Relaxed surfaces of Sc3Sb2Se (Immm)

Miller indices refer to the conventional cell with roughly a = 4.0 Å, b = 5.8 Å, c = 12.2 Å. A slab's termination, or an adsorbate's site, needn't be the most stable one. Unless it was free, the lattice is the bulk crystal's, which may come from another functional.

A (010) slab (6 Sb, 9 Sc and 3 Se atoms), relaxed in r2SCAN:
18
Lattice="4.0494 0 0 0 12.2071 0 0 0 20.6718" pbc="T T F"
Sb 2.025 2.065 7.277
Sb 2.025 10.142 7.277
Se 2.025 6.104 7.433
Sc 0 4.113 7.581
Sc 0 8.094 7.581
Sc 0 0 7.666
Se 0 0 10.336
Sc 2.025 1.949 10.336
Sb 0 4.035 10.336
Sc 2.025 6.104 10.336
Sb 0 8.172 10.336
Sc 2.025 10.258 10.336
Sc 0 0 13.005
Sc 0 4.113 13.09
Sc 0 8.094 13.09
Se 2.025 6.104 13.239
Sb 2.025 2.065 13.395
Sb 2.025 10.142 13.395

A (010) slab with O added as an adsorbate (1 O, 12 Sb, 18 Sc and 6 Se atoms), relaxed in r2SCAN with the first 24 atoms held:
37
Lattice="8.0987 0 0 0 12.2071 0 0 0 20.6718" pbc="T T F"
Sb 2.025 2.065 6.027
Sb 6.074 2.065 6.027
Sb 2.025 10.142 6.027
Sb 6.074 10.142 6.027
Se 2.025 6.104 6.183
Se 6.074 6.104 6.183
Sc 0 4.113 6.331
Sc 4.049 4.113 6.331
Sc 0 8.094 6.331
Sc 4.049 8.094 6.331
Sc 0 0 6.416
Sc 4.049 0 6.416
Se 0 0 9.086
Se 4.049 0 9.086
Sc 2.025 1.949 9.086
Sc 6.074 1.949 9.086
Sb 0 4.035 9.086
Sb 4.049 4.035 9.086
Sc 2.025 6.104 9.086
Sc 6.074 6.104 9.086
Sb 0 8.172 9.086
Sb 4.049 8.172 9.086
Sc 2.025 10.258 9.086
Sc 6.074 10.258 9.086
Se 2.317 6.104 11.716
Se 5.778 6.104 11.716
Sc 4.048 0 11.805
Sc 8.097 0 11.773
Sc 4.048 4.01 11.83
Sc 4.048 8.198 11.831
Sb 1.968 2.087 12.129
Sb 6.128 2.087 12.128
Sb 1.968 10.119 12.128
Sb 6.128 10.12 12.128
Sc 8.098 4.529 12.198
Sc 8.097 7.676 12.198
O 8.097 6.103 13.293

A (010) slab (12 Sb, 18 Sc and 6 Se atoms), relaxed in r2SCAN with the first 24 atoms held:
36
Lattice="8.0987 0 0 0 12.2071 0 0 0 20.6718" pbc="T T F"
Sb 2.025 2.065 6.027
Sb 6.074 2.065 6.027
Sb 2.025 10.142 6.027
Sb 6.074 10.142 6.027
Se 2.025 6.104 6.183
Se 6.074 6.104 6.183
Sc 0 4.113 6.331
Sc 4.049 4.113 6.331
Sc 0 8.094 6.331
Sc 4.049 8.094 6.331
Sc 0 0 6.416
Sc 4.049 0 6.416
Se 0 0 9.086
Se 4.049 0 9.086
Sc 2.025 1.949 9.086
Sc 6.074 1.949 9.086
Sb 0 4.035 9.086
Sb 4.049 4.035 9.086
Sc 2.025 6.104 9.086
Sc 6.074 6.104 9.086
Sb 0 8.172 9.086
Sb 4.049 8.172 9.086
Sc 2.025 10.258 9.086
Sc 6.074 10.258 9.086
Sc 4.048 0 11.754
Sc 8.097 0 11.754
Sc 4.048 4.111 11.841
Sc 8.098 4.111 11.84
Sc 4.048 8.096 11.841
Sc 8.097 8.094 11.84
Se 2.022 6.104 11.989
Se 6.073 6.104 11.988
Sb 2.024 2.066 12.149
Sb 6.072 2.066 12.149
Sb 2.024 10.141 12.149
Sb 6.072 10.141 12.149

A (103) slab (6 Sb, 9 Sc and 3 Se atoms), relaxed in r2SCAN:
18
Lattice="5.7718 0 0 -2.8859 8.6109 0 0 0 20.7652" pbc="T T F"
Sb 2.886 0.044 7.308
Sb 2.886 5.778 7.255
Se 0 2.876 7.582
Sc 0 5.708 7.583
Sc 0 0.09 7.742
Sc 2.886 2.902 7.655
Se 0 0.042 10.383
Sc 2.886 0.042 10.383
Sc 0 2.844 10.412
Sb 2.886 2.927 10.413
Sb 0 5.768 10.352
Sc 2.886 5.85 10.353
Sc 2.886 8.604 13.023
Sc 0 5.792 13.11
Sc 2.886 2.987 13.182
Se 2.886 5.819 13.183
Sb 2.886 0.04 13.457
Sb 0 2.917 13.511

A (103) slab with O added as an adsorbate (1 O, 12 Sb, 18 Sc and 6 Se atoms), relaxed in r2SCAN with the first 24 atoms held:
37
Lattice="2.8859 8.6109 0 -11.5436 0 0 0 0 20.7652" pbc="T T F"
Sb -8.658 5.778 6.005
Sb -2.886 5.778 6.005
Sb -8.658 0.044 6.058
Sb -2.886 0.044 6.058
Se -5.772 2.876 6.332
Se 0 2.876 6.332
Sc -5.772 5.708 6.333
Sc 0 5.708 6.333
Sc -8.658 2.902 6.405
Sc -2.886 2.902 6.405
Sc -5.772 0.09 6.492
Sc 0 0.09 6.492
Sc -8.658 0.042 9.133
Se -5.772 0.042 9.133
Sc -2.886 0.042 9.133
Se 0 0.042 9.133
Sb -5.772 5.768 9.102
Sb 0 5.768 9.102
Sc -8.658 5.85 9.103
Sc -2.886 5.85 9.103
Sc -5.772 2.844 9.162
Sc 0 2.844 9.162
Sb -8.658 2.927 9.163
Sb -2.886 2.927 9.163
Se -3.195 6.137 11.71
Sc -5.781 0.153 11.773
Sc -8.7 8.449 11.772
Sc -8.432 3.01 11.926
Se -8.566 5.752 11.916
Sc -5.867 5.881 11.862
Sb 0.302 2.638 12.031
Sb -8.668 0.1 12.187
Sc -2.636 2.799 12.231
Sb -5.599 2.999 12.247
Sb -0.028 8.405 12.211
Sc -0.743 5.35 12.283
O -1.836 4.181 13.295

A (103) slab (12 Sb, 18 Sc and 6 Se atoms), relaxed in r2SCAN with the first 24 atoms held:
36
Lattice="2.8859 8.6109 0 -11.5436 0 0 0 0 20.7652" pbc="T T F"
Sb -8.658 5.778 6.005
Sb -2.886 5.778 6.005
Sb -8.658 0.044 6.058
Sb -2.886 0.044 6.058
Se -5.772 2.876 6.332
Se 0 2.876 6.332
Sc -5.772 5.708 6.333
Sc 0 5.708 6.333
Sc -8.658 2.902 6.405
Sc -2.886 2.902 6.405
Sc -5.772 0.09 6.492
Sc 0 0.09 6.492
Sc -8.658 0.042 9.133
Se -5.772 0.042 9.133
Sc -2.886 0.042 9.133
Se 0 0.042 9.133
Sb -5.772 5.768 9.102
Sb 0 5.768 9.102
Sc -8.658 5.85 9.103
Sc -2.886 5.85 9.103
Sc -5.772 2.844 9.162
Sc 0 2.844 9.162
Sb -8.658 2.927 9.163
Sb -2.886 2.927 9.163
Sc -8.656 8.607 11.774
Sc -2.885 8.603 11.774
Sc -8.654 2.984 11.933
Sc -2.881 2.987 11.932
Se -8.657 5.82 11.934
Sc -5.763 5.794 11.86
Se -2.882 5.821 11.933
Sc 0.012 5.795 11.861
Sb -8.656 0.041 12.208
Sb -2.884 0.043 12.207
Sb -5.768 2.918 12.261
Sb 0.004 2.919 12.26
